Relaxed structures: Pmmn CuTe(001) on R32 Ni3Se2(01-12)

8 cells of CuTe(001) on 4 of Ni3Se2(01-12), with [1-20] along [01-1-1]; the film is strained by +1.5% and −3.3% in the plane and +1.0% along its normal. The learned potential PET-MAD placed the film on the substrate, for up to three pairs of terminations. DFT then relaxed up to 6 Å on each side of the interface, with the rest of the substrate held and the rest of the film rigid, and the same atoms of each slab alone.

The interface (32 Cu, 48 Ni, 32 Se and 32 Te atoms), relaxed in r2SCAN+rVV10:
144
Lattice="-8.3799 0 0 -4.1899 -11.9191 0 0 0 40.32" pbc="T T F"
Se -7.613 -8.997 7.242
Se -3.423 -8.997 7.242
Se -7.613 -3.038 7.242
Se -3.423 -3.038 7.242
Ni -9.714 -8.531 8.067
Ni -5.524 -8.531 8.067
Ni -5.524 -2.572 8.067
Ni -1.334 -2.572 8.067
Ni -8.385 -10.389 8.915
Ni -4.195 -10.389 8.915
Ni -8.385 -4.43 8.915
Ni -4.195 -4.43 8.915
Ni -7.528 -8.14 9.469
Ni -3.338 -8.14 9.469
Ni -7.528 -2.181 9.469
Ni -3.338 -2.181 9.469
Se -7.369 -5.968 10.159
Se -3.179 -5.968 10.159
Se -7.369 -0.009 10.159
Se -3.179 -0.009 10.159
Se -9.623 -8.924 10.311
Se -5.433 -8.924 10.311
Se -5.433 -2.965 10.311
Se -1.243 -2.965 10.311
Ni -9.504 -11.169 10.977
Ni -5.314 -11.169 10.977
Ni -9.504 -5.21 10.977
Ni -5.314 -5.21 10.977
Ni -8.476 -7.427 11.697
Ni -4.286 -7.427 11.697
Ni -8.476 -1.467 11.697
Ni -4.286 -1.467 11.697
Ni -11.609 -11.183 12.424
Ni -7.419 -11.183 12.424
Ni -7.419 -5.224 12.424
Ni -3.229 -5.224 12.424
Se -7.37 -8.939 13.127
Se -3.18 -8.939 13.127
Se -7.37 -2.98 13.127
Se -3.18 -2.98 13.127
Se -9.535 -5.96 13.229
Se -5.345 -5.96 13.229
Se -5.345 0 13.229
Se -1.155 0 13.229
Ni -9.479 -8.2 13.932
Ni -5.287 -8.2 13.931
Ni -5.289 -2.245 13.937
Ni -1.1 -2.245 13.938
Ni -8.44 -10.393 14.649
Ni -4.251 -10.393 14.651
Ni -8.425 -4.441 14.657
Ni -4.235 -4.441 14.659
Ni -7.389 -8.186 15.357
Ni -3.204 -8.185 15.362
Ni -7.395 -2.232 15.367
Ni -3.211 -2.23 15.372
Se -11.498 -11.891 16.012
Se -7.311 -11.89 16.017
Se -7.267 -5.931 16.026
Se -3.082 -5.934 16.028
Se -9.538 -8.946 16.198
Se -5.35 -8.947 16.202
Se -5.351 -3 16.209
Se -1.164 -3.004 16.203
Ni -5.234 -11.153 16.855
Ni -9.423 -11.149 16.852
Ni -9.367 -5.207 16.872
Ni -5.175 -5.201 16.879
Ni -8.447 -7.438 17.429
Ni -4.271 -7.434 17.438
Ni -8.499 -1.462 17.422
Ni -4.316 -1.451 17.435
Ni -11.478 -11.441 18.263
Ni -7.283 -11.435 18.27
Ni -7.195 -5.519 18.285
Ni -3.007 -5.525 18.288
Se -5.199 -0.074 19.044
Se -1.01 -0.111 19.038
Se -9.284 -6.084 19.064
Se -5.099 -6.075 19.079
Te -7.75 -10.02 22.221
Te -3.075 -8.506 22.206
Te -6.788 -7.028 22.244
Te -4.044 -11.493 22.305
Te -2.091 -5.517 22.301
Te -5.715 -4.03 22.27
Te -0.977 -2.555 22.278
Te -4.602 -1.088 22.328
Cu -5.916 -10.736 23.906
Cu -9.606 -9.253 23.861
Cu -4.925 -7.769 23.868
Cu -8.612 -6.299 23.913
Cu -7.535 -3.308 23.947
Cu -3.899 -4.804 23.962
Cu -2.786 -1.808 23.981
Cu -6.431 -0.307 23.976
Cu -7.267 -8.531 24.441
Cu -6.25 -5.564 24.448
Cu -8.265 -11.432 24.475
Cu -3.563 -9.946 24.462
Cu -2.584 -7.081 24.463
Cu -1.518 -4.048 24.473
Cu -5.169 -2.579 24.488
Cu -0.429 -1.062 24.473
Te -10.118 -10.731 26.126
Te -5.425 -9.251 26.105
Te -9.101 -7.775 26.107
Te -4.415 -6.297 26.119
Te -8.068 -4.809 26.12
Te -3.34 -3.31 26.145
Te -6.988 -1.807 26.139
Te -2.256 -0.306 26.132
Te -4.119 -11.495 29.412
Te -7.786 -10.005 29.412
Te -3.072 -8.515 29.412
Te -6.738 -7.025 29.412
Te -2.024 -5.535 29.412
Te -5.691 -4.045 29.412
Te -0.977 -2.556 29.412
Te -4.643 -1.066 29.412
Cu -5.954 -10.753 31.075
Cu -9.62 -9.264 31.075
Cu -4.907 -7.774 31.075
Cu -8.573 -6.284 31.075
Cu -3.859 -4.794 31.075
Cu -7.525 -3.304 31.075
Cu -2.812 -1.814 31.075
Cu -6.478 -0.324 31.075
Cu -8.311 -11.495 31.615
Cu -3.597 -10.005 31.615
Cu -7.263 -8.515 31.615
Cu -2.55 -7.025 31.615
Cu -6.216 -5.535 31.615
Cu -1.502 -4.045 31.615
Cu -5.168 -2.556 31.615
Cu -0.455 -1.066 31.615
Te -10.142 -10.745 33.287
Te -5.428 -9.256 33.287
Te -9.094 -7.766 33.287
Te -4.381 -6.276 33.287
Te -8.047 -4.786 33.287
Te -3.333 -3.296 33.287
Te -6.999 -1.806 33.287
Te -2.286 -0.316 33.287

The strained slab of Pmmn CuTe(001) alone (32 Cu and 32 Te atoms), relaxed in r2SCAN+rVV10:
64
Lattice="-8.3799 0 0 -4.1899 -11.9191 0 0 0 24" pbc="T T F"
Te -4.123 -11.51 6.498
Te -7.789 -10.02 6.496
Te -3.077 -8.531 6.496
Te -6.744 -7.041 6.499
Te -2.028 -5.551 6.498
Te -5.694 -4.06 6.497
Te -0.981 -2.571 6.497
Te -4.647 -1.082 6.498
Cu -5.956 -10.768 8.155
Cu -9.624 -9.279 8.153
Cu -4.91 -7.78 8.155
Cu -8.575 -6.293 8.157
Cu -3.862 -4.813 8.155
Cu -7.528 -3.317 8.155
Cu -2.813 -1.822 8.155
Cu -6.479 -0.334 8.155
Cu -8.313 -11.508 8.694
Cu -3.6 -10.015 8.693
Cu -7.267 -8.535 8.692
Cu -2.553 -7.046 8.694
Cu -6.219 -5.547 8.695
Cu -1.505 -4.058 8.692
Cu -5.171 -2.573 8.692
Cu -0.457 -1.082 8.694
Te -10.148 -10.766 10.347
Te -5.434 -9.275 10.345
Te -9.099 -7.786 10.345
Te -4.386 -6.296 10.348
Te -8.053 -4.806 10.347
Te -3.338 -3.316 10.344
Te -7.004 -1.826 10.345
Te -2.29 -0.336 10.347
Te -4.125 -11.514 13.538
Te -7.792 -10.024 13.538
Te -3.078 -8.534 13.538
Te -6.744 -7.044 13.538
Te -2.03 -5.554 13.538
Te -5.697 -4.065 13.538
Te -0.983 -2.575 13.538
Te -4.649 -1.085 13.538
Cu -5.96 -10.773 15.2
Cu -9.626 -9.283 15.2
Cu -4.913 -7.793 15.2
Cu -8.579 -6.303 15.2
Cu -3.865 -4.813 15.2
Cu -7.531 -3.323 15.2
Cu -2.818 -1.833 15.2
Cu -6.484 -0.344 15.2
Cu -8.317 -11.514 15.74
Cu -3.603 -10.024 15.74
Cu -7.269 -8.534 15.74
Cu -2.555 -7.044 15.74
Cu -6.222 -5.554 15.74
Cu -1.508 -4.065 15.74
Cu -5.174 -2.575 15.74
Cu -0.461 -1.085 15.74
Te -10.148 -10.765 17.412
Te -5.434 -9.275 17.412
Te -9.1 -7.785 17.412
Te -4.386 -6.295 17.412
Te -8.053 -4.805 17.412
Te -3.339 -3.315 17.412
Te -7.005 -1.825 17.412
Te -2.292 -0.335 17.412
